Relaxed structures from a DFT study of atomic N adsorbed on hydroxylated bixbyite In2O3(111), with 3.4 bridging OH per nm²

They can include metastable forms and reference structures, such as a clean host or a free molecule. Learned potentials proposed many of the starting structures, and made any amorphous part.

A slab (H12In48NO78, net moment 1 μB), relaxed in r2SCAN+rVV10 with the first 49 atoms held:
139
Lattice="14.3236 0 0 -7.1618 12.4046 0 0 0 28" pbc="T T F"
H 4.276 0.312 5.001
H 11.913 3.546 5
H 5.291 8.563 5
H 0.086 6.326 5.257
H -1.729 9.163 5.256
H 1.632 9.319 5.257
O 4.125 0.157 5.938
O 12.12 3.493 5.937
O 5.232 8.755 5.94
O -0.043 6.332 6.211
O 1.694 9.202 6.211
O -1.659 9.272 6.21
O 3.449 5.996 6.622
O -3.696 6.417 6.621
O 0.241 12.394 6.621
O 8.838 3.029 6.812
O 5.363 3.233 6.812
O 7.277 6.14 6.812
O 10.528 0.131 6.859
O 2.008 3.218 6.858
O 8.942 9.053 6.859
In -1.904 5.331 7.169
In 3.492 8.091 7.17
In -1.595 11.385 7.169
In 3.666 1.933 7.328
In 7.031 1.986 7.265
In 10.812 2.209 7.328
In 9.084 5.096 7.264
In 5.364 5.319 7.264
In 7 8.26 7.328
In -0.003 8.269 7.389
In 1.7 5.216 7.525
In -3.497 8.32 7.525
In 1.79 11.269 7.525
In 0.347 2.245 7.673
In -5.394 10.978 7.673
In 5.04 11.583 7.672
O 1.87 0.644 7.817
O 12.826 1.298 7.816
O 6.782 10.46 7.818
O -0.257 4.351 8.133
O 3.517 10.007 8.134
O -3.268 10.448 8.133
O 5.279 0.783 8.196
O 11.002 4.181 8.196
O 5.197 7.437 8.195
O -1.653 7.294 8.305
O 1.667 7.327 8.305
O -0.021 10.185 8.306
O 7.296 2.263 9.332
O 8.706 5.206 9.335
O 5.427 4.952 9.354
O 10.545 1.843 9.518
O 7.448 8.2 9.53
O 3.481 2.362 9.551
O 1.953 4.892 9.702
O -3.903 8.272 9.687
O 1.953 11.657 9.676
O 0.291 2.017 9.835
O -5.559 11.134 9.842
O 5.269 11.646 9.837
In 2.057 0.871 10.158
In 5.406 1.293 10.205
In 12.536 1.344 10.156
In 10.494 4.041 10.206
In 5.555 7.06 10.221
In 6.887 10.176 10.163
In -0.006 4.141 10.292
In -3.58 10.326 10.303
In 3.578 10.344 10.296
In 7.144 4.139 10.391
In 1.768 6.958 10.445
In 0.255 10.5 10.441
In 8.752 1.203 10.458
In 3.807 4.231 10.539
In 8.911 6.981 10.46
In -2.044 7.384 10.457
O -0.286 6.242 10.781
O 1.889 9.058 10.764
O -1.609 9.521 10.771
O -1.943 3.378 10.94
O 5.194 9.028 10.939
O -3.265 12.377 10.938
O 6.874 0.062 11.121
O 10.859 5.923 11.12
O 3.734 6.439 11.175
O 5.58 3.031 11.416
O 8.876 3.318 11.38
O 6.977 6.024 11.431
O 12.671 0.934 12.292
O 1.655 0.979 12.297
O 7.193 10.478 12.297
O 0.289 3.909 12.417
O 3.65 10.695 12.439
O 9.159 0.828 12.453
O 9.077 7.478 12.463
O -3.885 10.189 12.474
O 3.392 4.144 12.6
O 1.414 7.104 12.776
O -1.834 7.603 12.815
O 0.333 10.232 12.769
In -0.299 5.982 12.988
In 2.104 9.217 12.955
In -1.783 9.672 12.952
In -1.671 3.03 13.094
In 5.368 9.393 13.103
In -3.684 12.321 13.097
In -7.154 12.393 13.194
In -3.586 6.33 13.32
In 0.183 12.382 13.311
In 10.87 0.164 13.446
In 1.885 2.932 13.442
In 3.243 6.157 13.351
In 9.01 2.918 13.45
In 5.271 3.035 13.507
In 7.481 6.306 13.483
In 8.763 9.303 13.459
O -1.944 5.017 13.79
O 3.718 8.231 13.776
O -1.796 11.603 13.767
O 7.12 2.035 13.915
O 9.13 5.006 13.874
O 3.641 1.808 14.049
O 6.944 8.309 14.025
O 10.931 2.23 14.051
N 5.848 5.028 14.201
O 0.037 1.933 14.384
O -5.487 11.409 14.393
O 5.486 11.445 14.391
O 1.722 4.877 14.583
O 1.976 11.758 14.631
O 4.875 5.778 14.695
O -4.096 8.127 14.686
H -0.112 1.959 15.335
H 5.549 11.321 15.344
H -5.407 11.537 15.344
H 1.847 4.918 15.536
H -4.159 8.03 15.64
H 1.919 11.831 15.588

A slab (H12In48NO78, net moment 3 μB), relaxed in r2SCAN+rVV10 with the first 49 atoms held:
139
Lattice="14.3236 0 0 -7.1618 12.4046 0 0 0 28" pbc="T T F"
H 4.276 0.312 5.001
H 11.913 3.546 5
H 5.291 8.563 5
H 0.086 6.326 5.257
H -1.729 9.163 5.256
H 1.632 9.319 5.257
O 4.125 0.157 5.938
O 12.12 3.493 5.937
O 5.232 8.755 5.94
O -0.043 6.332 6.211
O 1.694 9.202 6.211
O -1.659 9.272 6.21
O 3.449 5.996 6.622
O -3.696 6.417 6.621
O 0.241 12.394 6.621
O 8.838 3.029 6.812
O 5.363 3.233 6.812
O 7.277 6.14 6.812
O 10.528 0.131 6.859
O 2.008 3.218 6.858
O 8.942 9.053 6.859
In -1.904 5.331 7.169
In 3.492 8.091 7.17
In -1.595 11.385 7.169
In 3.666 1.933 7.328
In 7.031 1.986 7.265
In 10.812 2.209 7.328
In 9.084 5.096 7.264
In 5.364 5.319 7.264
In 7 8.26 7.328
In -0.003 8.269 7.389
In 1.7 5.216 7.525
In -3.497 8.32 7.525
In 1.79 11.269 7.525
In 0.347 2.245 7.673
In -5.394 10.978 7.673
In 5.04 11.583 7.672
O 1.87 0.644 7.817
O 12.826 1.298 7.816
O 6.782 10.46 7.818
O -0.257 4.351 8.133
O 3.517 10.007 8.134
O -3.268 10.448 8.133
O 5.279 0.783 8.196
O 11.002 4.181 8.196
O 5.197 7.437 8.195
O -1.653 7.294 8.305
O 1.667 7.327 8.305
O -0.021 10.185 8.306
O 7.3 2.256 9.34
O 8.701 5.211 9.345
O 5.432 4.957 9.366
O 10.55 1.85 9.536
O 7.434 8.186 9.549
O 3.489 2.362 9.571
O 1.955 4.887 9.719
O -3.897 8.282 9.685
O 1.957 11.655 9.689
O 0.29 2.018 9.846
O -5.559 11.132 9.854
O 5.267 11.641 9.851
In 2.054 0.871 10.159
In 5.411 1.274 10.198
In 12.54 1.341 10.16
In 10.507 4.04 10.209
In 5.544 7.06 10.22
In 6.886 10.176 10.162
In -0.002 4.138 10.296
In -3.575 10.334 10.302
In 3.576 10.341 10.299
In 7.152 4.133 10.383
In 1.755 6.961 10.428
In 8.931 6.992 10.431
In -2.045 7.393 10.445
In 0.258 10.498 10.439
In 8.758 1.2 10.466
In 3.814 4.229 10.543
O -0.292 6.247 10.782
O 1.89 9.051 10.781
O -1.606 9.525 10.782
O -1.929 3.382 10.963
O 5.189 9.024 10.954
O -3.268 12.38 10.954
O 6.878 0.059 11.138
O 10.857 5.927 11.127
O 3.715 6.428 11.184
O 5.596 3.018 11.414
O 8.881 3.333 11.393
O 6.912 5.989 11.483
O 12.657 0.932 12.309
O 1.653 0.99 12.313
O 7.189 10.468 12.318
O 0.322 3.946 12.447
O 9.078 7.509 12.429
O 9.147 0.841 12.476
O -3.881 10.188 12.491
O 3.637 10.675 12.476
O 3.508 4.142 12.67
O 1.391 7.105 12.807
O -1.857 7.615 12.83
O 0.342 10.228 12.796
In -0.345 6.008 12.969
In 2.107 9.19 12.965
In -1.771 9.687 12.956
In -1.67 3.03 13.108
In 5.365 9.397 13.102
In -3.702 12.305 13.106
In 7.163 12.399 13.203
In 3.215 6.156 13.327
In -3.595 6.34 13.319
In 0.189 12.372 13.325
In 7.526 6.363 13.433
In 10.862 0.166 13.468
In 1.893 2.939 13.465
In 5.253 2.913 13.462
In 9.01 2.925 13.452
In 8.758 9.319 13.464
O -1.97 5.018 13.793
O 3.747 8.164 13.785
O -1.796 11.625 13.775
O 7.102 2.062 13.94
O 9.069 5.032 13.898
O 6.928 8.28 14.043
O 3.616 1.788 14.094
O 10.92 2.242 14.067
O 0.031 1.949 14.398
N 5.851 4.988 14.435
O -5.498 11.407 14.412
O 5.484 11.437 14.407
O 1.862 4.873 14.639
O -4.172 8.081 14.7
O 1.967 11.794 14.669
O 4.894 5.603 14.928
H -0.131 1.973 15.348
H 5.553 11.32 15.361
H -5.413 11.539 15.362
H 2.014 4.9 15.589
H 1.907 11.902 15.623
H -4.222 7.985 15.655

A slab (H12In48NO78, net moment 1 μB), relaxed in r2SCAN+rVV10 with the first 49 atoms held:
139
Lattice="14.3236 0 0 -7.1618 12.4046 0 0 0 28" pbc="T T F"
H 4.276 0.312 5.001
H 11.913 3.546 5
H 5.291 8.563 5
H 0.086 6.326 5.257
H -1.729 9.163 5.256
H 1.632 9.319 5.257
O 4.125 0.157 5.938
O 12.12 3.493 5.937
O 5.232 8.755 5.94
O -0.043 6.332 6.211
O 1.694 9.202 6.211
O -1.659 9.272 6.21
O 3.449 5.996 6.622
O -3.696 6.417 6.621
O 0.241 12.394 6.621
O 8.838 3.029 6.812
O 5.363 3.233 6.812
O 7.277 6.14 6.812
O 10.528 0.131 6.859
O 2.008 3.218 6.858
O 8.942 9.053 6.859
In -1.904 5.331 7.169
In 3.492 8.091 7.17
In -1.595 11.385 7.169
In 3.666 1.933 7.328
In 7.031 1.986 7.265
In 10.812 2.209 7.328
In 9.084 5.096 7.264
In 5.364 5.319 7.264
In 7 8.26 7.328
In -0.003 8.269 7.389
In 1.7 5.216 7.525
In -3.497 8.32 7.525
In 1.79 11.269 7.525
In 0.347 2.245 7.673
In -5.394 10.978 7.673
In 5.04 11.583 7.672
O 1.87 0.644 7.817
O 12.826 1.298 7.816
O 6.782 10.46 7.818
O -0.257 4.351 8.133
O 3.517 10.007 8.134
O -3.268 10.448 8.133
O 5.279 0.783 8.196
O 11.002 4.181 8.196
O 5.197 7.437 8.195
O -1.653 7.294 8.305
O 1.667 7.327 8.305
O -0.021 10.185 8.306
O 7.319 2.251 9.325
O 5.458 4.952 9.329
O 8.723 5.237 9.337
O 10.552 1.843 9.521
O 3.482 2.349 9.513
O 7.443 8.211 9.545
O 1.94 4.879 9.684
O -3.914 8.284 9.707
O 1.964 11.648 9.687
O 0.286 2.019 9.844
O -5.553 11.139 9.855
O 5.273 11.638 9.855
In 2.06 0.879 10.162
In 5.427 1.293 10.2
In 12.532 1.341 10.169
In 10.496 4.065 10.208
In 5.566 7.07 10.211
In 6.902 10.178 10.202
In -0.003 4.129 10.307
In -3.551 10.348 10.291
In 3.571 10.334 10.307
In 7.168 4.14 10.362
In 0.272 10.495 10.448
In 8.765 1.201 10.46
In 3.819 4.219 10.454
In 1.777 6.917 10.45
In 8.891 7.007 10.526
In -2.061 7.397 10.456
O -0.311 6.229 10.75
O 1.886 9.022 10.766
O -1.587 9.537 10.761
O -1.948 3.386 10.95
O -3.253 12.401 10.934
O 5.188 9.043 10.955
O 6.886 0.055 11.132
O 3.766 6.421 11.128
O 10.799 5.955 11.162
O 5.602 3.046 11.372
O 8.889 3.328 11.376
O 6.997 6.025 11.405
O 12.665 0.918 12.308
O 1.656 0.977 12.294
O 3.296 4.053 12.44
O -3.795 10.229 12.449
O 7.238 10.406 12.373
O 9.15 0.844 12.46
O 0.252 3.925 12.484
O 3.58 10.664 12.489
O 8.94 7.523 12.57
O -1.842 7.616 12.75
O 1.465 6.948 12.765
O 0.374 10.21 12.804
In -0.362 6.008 12.934
In 2.072 9.058 12.945
In -1.733 9.68 12.957
In -1.688 3.037 13.109
In 5.277 9.437 13.107
In -3.627 12.376 13.097
In -7.138 12.372 13.202
In 7.346 0.006 13.33
In 3.469 6.025 13.321
In -3.662 6.358 13.339
In 8.984 2.926 13.445
In 5.228 3.134 13.445
In 10.847 0.17 13.474
In 1.881 2.917 13.457
In 7.269 6.158 13.496
In -5.367 9.384 13.513
O -2.014 5.046 13.769
O 3.707 8.11 13.776
O -1.758 11.616 13.778
O 7.065 2.116 13.884
O 8.995 5.016 13.901
O 5.421 5.169 13.906
O 10.909 2.252 14.049
O 3.675 1.843 14.055
N 6.623 8.13 14.235
O 0.038 1.911 14.396
O -5.366 11.498 14.378
O 5.475 11.463 14.392
O 2.146 4.767 14.691
O -3.829 8.192 14.655
O 1.937 11.915 14.706
O 7.492 8.824 14.979
H -0.094 1.915 15.35
H 5.576 11.277 15.332
H -5.306 11.593 15.334
H 2.376 4.714 15.623
H -4.073 8.04 15.574
H 1.872 12.11 15.645

A slab (H12In48NO78, net moment 3 μB), relaxed in r2SCAN+rVV10 with the first 49 atoms held:
139
Lattice="14.3236 0 0 -7.1618 12.4046 0 0 0 28" pbc="T T F"
H 4.276 0.312 5.001
H 11.913 3.546 5
H 5.291 8.563 5
H 0.086 6.326 5.257
H -1.729 9.163 5.256
H 1.632 9.319 5.257
O 4.125 0.157 5.938
O 12.12 3.493 5.937
O 5.232 8.755 5.94
O -0.043 6.332 6.211
O 1.694 9.202 6.211
O -1.659 9.272 6.21
O 3.449 5.996 6.622
O -3.696 6.417 6.621
O 0.241 12.394 6.621
O 8.838 3.029 6.812
O 5.363 3.233 6.812
O 7.277 6.14 6.812
O 10.528 0.131 6.859
O 2.008 3.218 6.858
O 8.942 9.053 6.859
In -1.904 5.331 7.169
In 3.492 8.091 7.17
In -1.595 11.385 7.169
In 3.666 1.933 7.328
In 7.031 1.986 7.265
In 10.812 2.209 7.328
In 9.084 5.096 7.264
In 5.364 5.319 7.264
In 7 8.26 7.328
In -0.003 8.269 7.389
In 1.7 5.216 7.525
In -3.497 8.32 7.525
In 1.79 11.269 7.525
In 0.347 2.245 7.673
In -5.394 10.978 7.673
In 5.04 11.583 7.672
O 1.87 0.644 7.817
O 12.826 1.298 7.816
O 6.782 10.46 7.818
O -0.257 4.351 8.133
O 3.517 10.007 8.134
O -3.268 10.448 8.133
O 5.279 0.783 8.196
O 11.002 4.181 8.196
O 5.197 7.437 8.195
O -1.653 7.294 8.305
O 1.667 7.327 8.305
O -0.021 10.185 8.306
O 7.329 2.213 9.368
O 5.477 4.956 9.364
O 8.732 5.2 9.369
O 3.496 2.37 9.535
O 10.539 1.822 9.572
O 7.461 8.207 9.575
O 1.944 4.901 9.702
O -3.876 8.279 9.735
O 1.928 11.635 9.733
O 0.301 2.033 9.847
O -5.562 11.149 9.845
O 5.234 11.641 9.861
In 2.061 0.877 10.128
In 12.561 1.351 10.115
In 6.88 10.194 10.143
In 5.404 1.328 10.18
In 10.498 4.008 10.194
In 5.588 7.071 10.209
In 0.003 4.147 10.301
In 3.549 10.323 10.309
In -3.56 10.353 10.282
In 7.186 4.128 10.395
In 1.78 6.945 10.447
In 0.176 10.501 10.364
In 8.77 1.177 10.549
In 3.818 4.245 10.453
In 8.925 6.995 10.528
In -2.029 7.389 10.461
O -0.266 6.265 10.82
O 3.917 0.003 10.92
O 1.738 9.087 10.943
O -1.924 3.38 10.955
O 5.169 9.04 10.955
O -1.589 9.527 10.973
O 10.857 5.891 11.107
O 3.755 6.47 11.144
O 6.848 0.017 11.166
O 5.649 3.025 11.426
O 8.909 3.255 11.44
O 7.044 6.052 11.429
O 12.685 0.923 12.262
O 1.651 1.008 12.282
O 7.173 10.481 12.305
O -4.043 10.272 12.376
O 0.309 3.941 12.477
O 3.357 4.081 12.465
O 3.584 10.632 12.513
O 9.152 7.459 12.608
O 9.017 0.724 12.664
O -1.884 7.507 12.845
O 1.539 6.967 12.888
In -0.294 5.993 13
In 2.281 8.959 13.015
In -1.637 3.013 13.097
In 5.433 9.398 13.111
In -3.72 12.366 13.053
In 0.03 0.001 13.193
In 10.715 6.145 13.248
In -2.22 9.509 13.182
In 10.943 0.172 13.326
In 6.99 0.28 13.276
In 3.549 6.031 13.355
In 1.913 2.927 13.461
In 8.991 2.942 13.525
In 5.203 3.231 13.476
In 7.325 6.282 13.511
In 8.732 9.337 13.48
O -1.839 11.495 13.704
O -1.944 4.968 13.827
O 3.948 8.079 13.831
O 5.5 5.261 13.944
O 3.705 1.82 14.03
O 7.023 2.227 14.02
O 10.921 2.189 14.029
O 9.003 5.018 13.952
O 6.978 8.305 14.087
O 0.849 9.975 14.29
O 0.028 1.933 14.391
O -5.501 11.47 14.402
O 5.476 11.464 14.376
O 2.219 4.742 14.714
O -3.764 8.808 14.664
N 0.936 11.174 14.719
O 2.323 11.451 15.15
H -0.137 1.945 15.341
H 5.503 11.36 15.333
H -5.437 11.629 15.35
H -3.666 9.022 15.597
H 2.361 4.708 15.665
H 2.184 12.16 15.797
